Relaxed structures: Li6YLuAs4

In Li6YLuAs4, every As atom was replaced by P, Sb or Bi. Each began in the structure of Li6YLuAs4, and the atoms and the lattice relaxed within its symmetry.

Li6YLuAs4 (C2/m), relaxed in r2SCAN (our DFT code):
{"group": "C2/m", "cell": {"a": 15.295, "b": 4.202, "c": 7.273, "beta": 118.39}, "sites": [["As", "4i", 0.1241, 0.5, 0.288], ["As", "4i", 0.1248, 0, 0.7944], ["Li", "4i", 0.1758, 0.5, 0.0087], ["Li", "4i", 0.176, 0, 0.5098], ["Li", "4i", 0.2476, 0, 0.2458], ["Lu", "2a", 0, 0, 0], ["Y", "2d", 0, 0.5, 0.5]]}

Li6YLuAs4 (C2/m), relaxed in r2SCAN+D3(BJ) (our DFT code):
{"group": "C2/m", "cell": {"a": 15.153, "b": 4.166, "c": 7.211, "beta": 118.41}, "sites": [["As", "4i", 0.1246, 0.5, 0.9607], ["As", "4i", 0.1253, 0, 0.4557], ["Li", "4i", 0.1763, 0.5, 0.3434], ["Li", "4i", 0.1763, 0, 0.8425], ["Li", "4i", 0.2479, 0, 0.2494], ["Lu", "2a", 0, 0, 0], ["Y", "2d", 0, 0.5, 0.5]]}

Li6YLuAs4 (C2/m), relaxed in HISS (our DFT code):
{"group": "C2/m", "cell": {"a": 15.292, "b": 4.194, "c": 7.265, "beta": 118.36}, "sites": [["As", "4i", 0.1243, 0.5, 0.2887], ["As", "4i", 0.1249, 0, 0.7938], ["Li", "4i", 0.1762, 0.5, 0.0091], ["Li", "4i", 0.1764, 0, 0.5101], ["Li", "4i", 0.248, 0, 0.2465], ["Lu", "2a", 0, 0, 0], ["Y", "2d", 0, 0.5, 0.5]]}

Li6YLuAs4 (C2/m), relaxed in BLYP (SIESTA):
{"group": "C2/m", "cell": {"a": 15.545, "b": 4.272, "c": 7.392, "beta": 118.39}, "sites": [["As", "4i", 0.1242, 0.5, 0.96], ["As", "4i", 0.1245, 0, 0.4552], ["Li", "4i", 0.1756, 0.5, 0.3429], ["Li", "4i", 0.176, 0, 0.8419], ["Li", "4i", 0.2473, 0, 0.2488], ["Lu", "2a", 0, 0, 0], ["Y", "2d", 0, 0.5, 0.5]]}

Li6YLuP4 (C2/m), relaxed in PBEsol (our DFT code):
{"group": "C2/m", "cell": {"a": 14.723, "b": 4.049, "c": 7.007, "beta": 118.42}, "sites": [["Li", "4i", 0.1754, 0.5, 0.3424], ["Li", "4i", 0.1755, 0, 0.8418], ["Li", "4i", 0.2479, 0, 0.2495], ["Lu", "2a", 0, 0, 0], ["P", "4i", 0.1242, 0.5, 0.9605], ["P", "4i", 0.125, 0, 0.4553], ["Y", "2d", 0, 0.5, 0.5]]}

Li6YLuP4 (C2/m), relaxed in r2SCAN+D3(BJ) (our DFT code):
{"group": "C2/m", "cell": {"a": 14.767, "b": 4.049, "c": 7.009, "beta": 118.33}, "sites": [["Li", "4i", 0.1765, 0.5, 0.0095], ["Li", "4i", 0.1767, 0, 0.5104], ["Li", "4i", 0.2477, 0, 0.2459], ["Lu", "2a", 0, 0, 0], ["P", "4i", 0.1251, 0.5, 0.2887], ["P", "4i", 0.1259, 0, 0.7957], ["Y", "2d", 0, 0.5, 0.5]]}

Li6YLuP4 (C2/m), relaxed in HSE06 (our DFT code):
{"group": "C2/m", "cell": {"a": 14.875, "b": 4.072, "c": 7.053, "beta": 118.3}, "sites": [["Li", "4i", 0.1765, 0.5, 0.0095], ["Li", "4i", 0.1767, 0, 0.5104], ["Li", "4i", 0.2481, 0, 0.2465], ["Lu", "2a", 0, 0, 0], ["P", "4i", 0.1251, 0.5, 0.2895], ["P", "4i", 0.1257, 0, 0.7947], ["Y", "2d", 0, 0.5, 0.5]]}

Li6YLuP4 (C2/m), relaxed in HISS (our DFT code):
{"group": "C2/m", "cell": {"a": 14.885, "b": 4.07, "c": 7.052, "beta": 118.27}, "sites": [["Li", "4i", 0.1766, 0, 0.5095], ["Li", "4i", 0.1769, 0.5, 0.0105], ["Li", "4i", 0.2479, 0.5, 0.7461], ["Lu", "2d", 0, 0.5, 0.5], ["P", "4i", 0.1249, 0, 0.7891], ["P", "4i", 0.1255, 0.5, 0.2945], ["Y", "2a", 0, 0, 0]]}

Li6YLuSb4 (C2/m), relaxed in PBEsol (our DFT code):
{"group": "C2/m", "cell": {"a": 15.99, "b": 4.482, "c": 7.749, "beta": 118.89}, "sites": [["Li", "4i", 0.1737, 0, 0.8397], ["Li", "4i", 0.1743, 0.5, 0.3415], ["Li", "4i", 0.2484, 0, 0.2492], ["Lu", "2a", 0, 0, 0], ["Sb", "4i", 0.1225, 0.5, 0.9582], ["Sb", "4i", 0.123, 0, 0.4535], ["Y", "2d", 0, 0.5, 0.5]]}

Li6YLuSb4 (C2/m), relaxed in r2SCAN+D3(BJ) (our DFT code):
{"group": "C2/m", "cell": {"a": 16.106, "b": 4.479, "c": 7.75, "beta": 118.75}, "sites": [["Li", "4i", 0.1757, 0, 0.8417], ["Li", "4i", 0.1763, 0.5, 0.3436], ["Li", "4i", 0.2482, 0, 0.2491], ["Lu", "2a", 0, 0, 0], ["Sb", "4i", 0.1234, 0.5, 0.9594], ["Sb", "4i", 0.1239, 0, 0.4544], ["Y", "2d", 0, 0.5, 0.5]]}

Li6YLuSb4 (C2/m), relaxed in HSE06 (our DFT code):
{"group": "C2/m", "cell": {"a": 16.235, "b": 4.506, "c": 7.801, "beta": 118.71}, "sites": [["Li", "4i", 0.176, 0, 0.8421], ["Li", "4i", 0.1765, 0.5, 0.3437], ["Li", "4i", 0.2485, 0, 0.2492], ["Lu", "2a", 0, 0, 0], ["Sb", "4i", 0.1234, 0.5, 0.9588], ["Sb", "4i", 0.1237, 0, 0.4549], ["Y", "2d", 0, 0.5, 0.5]]}

Li6YLuSb4 (C2/m), relaxed in HISS (our DFT code):
{"group": "C2/m", "cell": {"a": 16.263, "b": 4.507, "c": 7.806, "beta": 118.68}, "sites": [["Li", "4i", 0.1761, 0, 0.8422], ["Li", "4i", 0.1765, 0.5, 0.3438], ["Li", "4i", 0.2483, 0, 0.2492], ["Lu", "2a", 0, 0, 0], ["Sb", "4i", 0.1231, 0.5, 0.9587], ["Sb", "4i", 0.1235, 0, 0.4546], ["Y", "2d", 0, 0.5, 0.5]]}

Li6YLuBi4 (C2/m), relaxed in PBEsol (our DFT code):
{"group": "C2/m", "cell": {"a": 16.322, "b": 4.594, "c": 7.939, "beta": 118.99}, "sites": [["Bi", "4i", 0.1216, 0.5, 0.9571], ["Bi", "4i", 0.1222, 0, 0.4528], ["Li", "4i", 0.1733, 0, 0.8392], ["Li", "4i", 0.1738, 0.5, 0.341], ["Li", "4i", 0.2485, 0, 0.2494], ["Lu", "2a", 0, 0, 0], ["Y", "2d", 0, 0.5, 0.5]]}

Li6YLuBi4 (C2/m), relaxed in r2SCAN+D3(BJ) (our DFT code):
{"group": "C2/m", "cell": {"a": 16.425, "b": 4.578, "c": 7.92, "beta": 118.8}, "sites": [["Bi", "4i", 0.1227, 0.5, 0.9585], ["Bi", "4i", 0.1232, 0, 0.4538], ["Li", "4i", 0.1755, 0, 0.8415], ["Li", "4i", 0.1761, 0.5, 0.3434], ["Li", "4i", 0.2483, 0, 0.2491], ["Lu", "2a", 0, 0, 0], ["Y", "2d", 0, 0.5, 0.5]]}

Li6YLuBi4 (C2/m), relaxed in HSE06 (our DFT code):
{"group": "C2/m", "cell": {"a": 16.575, "b": 4.608, "c": 7.975, "beta": 118.74}, "sites": [["Bi", "4i", 0.1225, 0.5, 0.9578], ["Bi", "4i", 0.1228, 0, 0.4541], ["Li", "4i", 0.1761, 0, 0.8422], ["Li", "4i", 0.1766, 0.5, 0.3439], ["Li", "4i", 0.2486, 0, 0.2493], ["Lu", "2a", 0, 0, 0], ["Y", "2d", 0, 0.5, 0.5]]}

Li6YLuBi4 (C2/m), relaxed in HISS (our DFT code):
{"group": "C2/m", "cell": {"a": 16.597, "b": 4.606, "c": 7.973, "beta": 118.7}, "sites": [["Bi", "4i", 0.1224, 0.5, 0.9578], ["Bi", "4i", 0.1227, 0, 0.454], ["Li", "4i", 0.1762, 0, 0.8423], ["Li", "4i", 0.1765, 0.5, 0.3439], ["Li", "4i", 0.2485, 0, 0.2492], ["Lu", "2a", 0, 0, 0], ["Y", "2d", 0, 0.5, 0.5]]}

Li6YLuBi4 (C2/m), relaxed in BLYP (SIESTA):
{"group": "C2/m", "cell": {"a": 16.906, "b": 4.711, "c": 8.146, "beta": 118.77}, "sites": [["Bi", "4i", 0.122, 0.5, 0.9574], ["Bi", "4i", 0.1224, 0, 0.4532], ["Li", "4i", 0.1765, 0, 0.8423], ["Li", "4i", 0.1768, 0.5, 0.3443], ["Li", "4i", 0.248, 0, 0.2492], ["Lu", "2a", 0, 0, 0], ["Y", "2d", 0, 0.5, 0.5]]}

Li6YLuP4 (C2/m), held on the lattice of Li6YLuAs4, relaxed in r2SCAN (our DFT code):
{"group": "C2/m", "cell": {"a": 15.295, "b": 4.202, "c": 7.274, "beta": 118.4}, "sites": [["Li", "4i", 0.1738, 0.5, 0.0066], ["Li", "4i", 0.175, 0, 0.5089], ["Li", "4i", 0.2465, 0, 0.2431], ["Lu", "2a", 0, 0, 0], ["P", "4i", 0.1228, 0.5, 0.2863], ["P", "4i", 0.1236, 0, 0.7935], ["Y", "2d", 0, 0.5, 0.5]]}

Li6YLuP4 (C2/m), held on the lattice of Li6YLuAs4, relaxed in PBEsol (our DFT code):
{"group": "C2/m", "cell": {"a": 15.114, "b": 4.173, "c": 7.221, "beta": 118.52}, "sites": [["Li", "4i", 0.1732, 0.5, 0.3403], ["Li", "4i", 0.1741, 0, 0.8403], ["Li", "4i", 0.2472, 0, 0.2499], ["Lu", "2a", 0, 0, 0], ["P", "4i", 0.1223, 0.5, 0.9585], ["P", "4i", 0.1231, 0, 0.4533], ["Y", "2d", 0, 0.5, 0.5]]}

Li6YLuP4 (C2/m), held on the lattice of Li6YLuAs4, relaxed in r2SCAN+D3(BJ) (our DFT code):
{"group": "C2/m", "cell": {"a": 15.153, "b": 4.166, "c": 7.211, "beta": 118.41}, "sites": [["Li", "4i", 0.1747, 0.5, 0.3418], ["Li", "4i", 0.1755, 0, 0.8417], ["Li", "4i", 0.2469, 0, 0.2497], ["Lu", "2a", 0, 0, 0], ["P", "4i", 0.1234, 0.5, 0.9598], ["P", "4i", 0.1242, 0, 0.4543], ["Y", "2d", 0, 0.5, 0.5]]}

Li6YLuP4 (C2/m), held on the lattice of Li6YLuAs4, relaxed in HSE06 (our DFT code):
{"group": "C2/m", "cell": {"a": 15.282, "b": 4.197, "c": 7.268, "beta": 118.39}, "sites": [["Li", "4i", 0.1744, 0.5, 0.3416], ["Li", "4i", 0.1754, 0, 0.8416], ["Li", "4i", 0.2473, 0, 0.2499], ["Lu", "2a", 0, 0, 0], ["P", "4i", 0.1233, 0.5, 0.9591], ["P", "4i", 0.1238, 0, 0.4547], ["Y", "2d", 0, 0.5, 0.5]]}

Li6YLuP4 (C2/m), held on the lattice of Li6YLuAs4, relaxed in HISS (our DFT code):
{"group": "C2/m", "cell": {"a": 15.292, "b": 4.194, "c": 7.265, "beta": 118.36}, "sites": [["Li", "4i", 0.1743, 0.5, 0.0071], ["Li", "4i", 0.1754, 0, 0.5092], ["Li", "4i", 0.247, 0, 0.2441], ["Lu", "2a", 0, 0, 0], ["P", "4i", 0.1231, 0.5, 0.2872], ["P", "4i", 0.1236, 0, 0.7928], ["Y", "2d", 0, 0.5, 0.5]]}
